Relaxed point defects in Nb10C7 (C2/m)

Each is one defect in a periodic cell, named by the atoms that it adds and removes. Nearby atoms may have rearranged, and its site needn't be the most stable one. Unless it was free, the lattice is the bulk crystal's, which may come from another functional.

One interstitial He atom (C21HeNb30), relaxed in r2SCAN with the lattice free:
52
Lattice="-7.3316 0 5.183 -0.8935 7.8486 -5.1756 -0.8935 -7.8486 -5.1756" pbc="T T T"
C -2.728 -1.577 -7.753
C -2.728 1.577 -7.753
Nb -1.756 -3.058 -6.575
Nb -1.756 3.058 -6.575
Nb -4.587 -1.612 -6.408
Nb -1.931 0 -6.393
Nb -4.587 1.612 -6.408
C -6.403 -1.584 -5.167
C -0.922 -1.572 -5.161
C -3.657 0 -5.167
C -6.403 1.584 -5.167
C -0.922 1.572 -5.161
Nb -2.849 -1.796 -4.089
Nb -2.849 1.796 -4.089
Nb -8.216 -1.611 -3.925
Nb -5.389 0 -3.95
Nb -8.216 1.611 -3.925
Nb -2.819 -4.791 -3.759
Nb -5.558 -3.076 -3.772
Nb -5.558 3.076 -3.772
Nb -2.819 4.791 -3.759
He -2.267 0 -3.258
C -4.584 -4.716 -2.575
C -7.321 -3.134 -2.583
C -1.84 -3.131 -2.571
C -4.564 -1.579 -2.578
C -4.564 1.579 -2.578
C -7.321 3.134 -2.583
C -1.84 3.131 -2.571
C -4.584 4.716 -2.575
Nb -6.346 -4.777 -1.387
Nb -3.595 -3.072 -1.376
Nb -3.595 3.072 -1.376
Nb -6.346 4.777 -1.387
Nb -6.436 -1.616 -1.248
Nb -0.928 -1.612 -1.215
Nb -3.807 0 -1.155
Nb -6.436 1.616 -1.248
Nb -0.928 1.612 -1.215
C -2.759 -1.584 0.013
C -5.507 0 0.008
C -0.019 0 0.009
C -2.759 1.584 0.013
Nb -7.163 0 1.225
Nb -1.742 0 1.229
Nb -4.585 -1.614 1.254
Nb -4.585 1.614 1.254
Nb -7.418 -3.071 1.407
Nb -7.418 3.071 1.407
C -6.434 -1.59 2.603
C -6.434 1.59 2.603
Nb -5.628 0 3.974

One interstitial O atom (C28Nb40O), relaxed in r2SCAN with the lattice free:
69
Lattice="-4.5717 7.8274 5.1624 4.5717 7.8274 -5.1624 -1.8047 0 -10.3369" pbc="T T T"
C 1.841 6.257 -12.919
C 1.844 9.432 -12.915
Nb 0.086 3.081 -11.747
Nb 0.092 12.591 -11.723
Nb -0.033 6.306 -11.64
Nb 2.661 7.858 -11.551
Nb -0.009 9.427 -11.587
O 0.925 4.787 -10.332
C 0.925 7.849 -10.332
Nb -0.886 1.591 -9.085
Nb -0.811 7.858 -9.114
Nb 1.859 9.427 -9.078
Nb -0.889 14.062 -9.092
Nb 1.883 6.306 -9.025
Nb -0.969 4.802 -8.937
Nb -0.97 10.908 -8.941
C -0.001 3.139 -7.752
C -2.733 4.712 -7.755
C -2.721 10.966 -7.75
C 0.009 6.257 -7.746
C 0.006 9.432 -7.75
C 0.011 12.539 -7.747
Nb -1.752 3.08 -6.561
Nb 0.989 10.897 -6.55
Nb -1.752 12.63 -6.565
Nb 0.989 4.769 -6.539
Nb -1.832 6.235 -6.41
Nb -4.658 7.832 -6.39
Nb 0.813 7.831 -6.386
Nb -1.836 9.419 -6.417
C -0.912 1.597 -5.163
C -3.647 6.261 -5.17
C 1.827 6.261 -5.164
C -0.91 7.834 -5.158
C -3.647 9.428 -5.17
C 1.827 9.407 -5.164
C -0.907 14.087 -5.169
Nb 0.009 6.223 -3.924
Nb -2.635 7.832 -3.95
Nb 2.842 7.831 -3.942
Nb 0.008 9.439 -3.931
Nb -0.072 3.075 -3.777
Nb -2.814 4.764 -3.78
Nb 2.666 4.769 -3.789
Nb -2.808 10.908 -3.755
Nb -0.053 12.604 -3.768
C -1.828 3.124 -2.586
C 0.908 4.709 -2.581
C -1.836 6.256 -2.59
C -1.821 9.413 -2.59
C 0.911 10.952 -2.58
C -1.824 12.536 -2.584
Nb -0.864 4.776 -1.397
Nb -0.845 10.902 -1.389
Nb -3.671 9.442 -1.257
Nb -0.925 1.611 -1.234
Nb -3.667 6.238 -1.243
Nb -1.023 7.84 -1.225
Nb -0.926 14.05 -1.241
C -0.006 0.006 -0.007
C -0.009 6.26 0.004
C -2.744 7.849 -0.002
C -0.005 9.424 -0.003
Nb -1.821 6.238 1.239
Nb -4.465 7.84 1.222
Nb -1.817 9.442 1.254
Nb -1.906 3.07 1.385
C -3.652 6.256 2.587
C -3.668 9.413 2.586

One interstitial F atom (C28FNb40), relaxed in r2SCAN with the lattice free:
69
Lattice="-4.5956 7.8388 5.1814 4.5955 7.8389 -5.1814 -1.777 0 -10.3421" pbc="T T T"
C 1.906 6.227 -12.947
C 1.891 9.396 -12.95
Nb 0.14 12.586 -11.733
Nb 0.048 6.183 -11.594
Nb 2.705 7.808 -11.572
Nb 0.019 9.368 -11.628
C 0.975 7.813 -10.366
Nb -0.849 1.584 -9.106
Nb 1.891 6.245 -9.116
Nb -0.762 7.825 -9.132
Nb 1.875 9.459 -9.147
Nb -0.865 14.082 -9.116
Nb -0.952 10.893 -8.967
Nb -0.94 4.749 -8.945
C 0.033 6.246 -7.757
C 0.051 9.435 -7.776
C -2.704 10.954 -7.762
C 0.027 12.544 -7.764
C 0.044 3.125 -7.75
C -2.682 4.685 -7.725
Nb -1.949 6.536 -6.657
Nb -1.762 2.989 -6.624
Nb 1.081 4.785 -6.615
Nb -4.449 10.902 -6.551
Nb 1.028 10.896 -6.587
Nb -1.714 12.592 -6.573
Nb -4.637 7.826 -6.398
Nb 0.85 7.84 -6.401
Nb -1.813 9.432 -6.425
C -0.886 1.571 -5.178
F -0.886 4.954 -5.178
C -3.607 6.244 -5.174
C 1.835 6.244 -5.181
C -0.886 7.81 -5.178
C -3.627 9.431 -5.168
C 1.855 9.431 -5.187
C -0.886 14.085 -5.178
Nb -2.622 7.84 -3.954
Nb 2.865 7.826 -3.957
Nb 0.041 9.432 -3.93
Nb -2.801 10.896 -3.768
Nb 2.677 10.902 -3.805
Nb -0.058 12.592 -3.782
Nb -0.01 2.989 -3.731
Nb -2.853 4.785 -3.74
Nb 0.177 6.536 -3.698
C -1.816 3.125 -2.605
C 0.91 4.685 -2.63
C -1.805 6.246 -2.598
C -1.823 9.435 -2.579
C 0.931 10.954 -2.593
C -1.799 12.544 -2.591
Nb -0.833 4.749 -1.41
Nb -0.821 10.893 -1.388
Nb -0.923 1.584 -1.249
Nb -3.663 6.245 -1.239
Nb -1.01 7.825 -1.223
Nb -3.647 9.459 -1.208
Nb -0.907 14.082 -1.239
C 0.002 6.229 -0.006
C -2.747 7.813 0.011
C 0.002 9.4 -0.006
Nb -1.82 6.183 1.239
Nb -4.477 7.808 1.217
Nb -1.791 9.368 1.273
Nb -1.913 12.586 1.378
C -3.678 6.227 2.592
C -3.663 9.396 2.595
C -4.593 7.837 5.175

One interstitial B atom (BC28Nb40), relaxed in r2SCAN with the lattice free:
69
Lattice="-4.5775 7.8439 5.1711 4.5775 7.8439 -5.1711 -1.7894 0 -10.3386" pbc="T T T"
C 1.87 6.254 -12.929
C 1.87 9.427 -12.929
Nb 0.02 6.245 -11.604
Nb 2.678 7.841 -11.577
Nb 0.02 9.436 -11.604
C -1.782 6.262 -10.343
C 0.947 7.841 -10.344
C -1.782 9.419 -10.343
Nb -0.857 1.592 -9.084
Nb 1.896 6.254 -9.057
Nb -0.789 7.841 -9.135
Nb 1.896 9.427 -9.057
Nb -0.857 14.089 -9.084
Nb -0.955 4.767 -8.951
Nb -0.955 10.914 -8.951
C 0.026 3.123 -7.758
C -2.707 4.71 -7.758
C 0.016 6.244 -7.752
B 2.765 7.841 -7.76
C 0.016 9.437 -7.752
C -2.707 10.971 -7.758
C 0.026 12.558 -7.758
Nb -1.723 3.06 -6.566
Nb 0.999 4.741 -6.552
Nb -4.46 4.767 -6.565
Nb -4.46 10.914 -6.565
Nb 0.999 10.941 -6.552
Nb -1.723 12.621 -6.566
Nb -1.807 6.231 -6.406
Nb -4.626 7.841 -6.381
Nb 0.854 7.841 -6.413
Nb -1.807 9.45 -6.406
C -0.888 1.583 -5.176
C -3.633 6.262 -5.173
C 1.841 6.254 -5.172
C -0.916 7.841 -5.167
C -3.633 9.419 -5.173
C 1.841 9.427 -5.172
C -0.888 14.098 -5.176
Nb 0.027 6.25 -3.937
Nb -2.636 7.841 -3.944
Nb 2.852 7.841 -3.943
Nb 0.027 9.431 -3.937
Nb -0.047 3.097 -3.796
Nb -2.789 4.783 -3.78
Nb 2.676 4.777 -3.783
Nb -2.789 10.898 -3.78
Nb 2.676 10.904 -3.783
Nb -0.047 12.584 -3.796
C -1.813 3.153 -2.589
C 0.926 4.714 -2.591
C -1.813 6.253 -2.589
C -1.813 9.428 -2.589
C 0.926 10.967 -2.591
C -1.813 12.528 -2.589
Nb -0.836 4.783 -1.398
Nb -0.836 10.898 -1.398
Nb -0.944 1.584 -1.292
Nb -0.944 14.097 -1.292
Nb -3.652 6.25 -1.24
Nb -0.989 7.841 -1.233
Nb -3.652 9.431 -1.24
C -2.71 7.841 -0.01
Nb -1.818 6.231 1.228
Nb -4.479 7.841 1.236
Nb -1.818 9.45 1.228
C -3.641 6.244 2.575
C -3.641 9.437 2.575
C -4.573 7.841 5.167
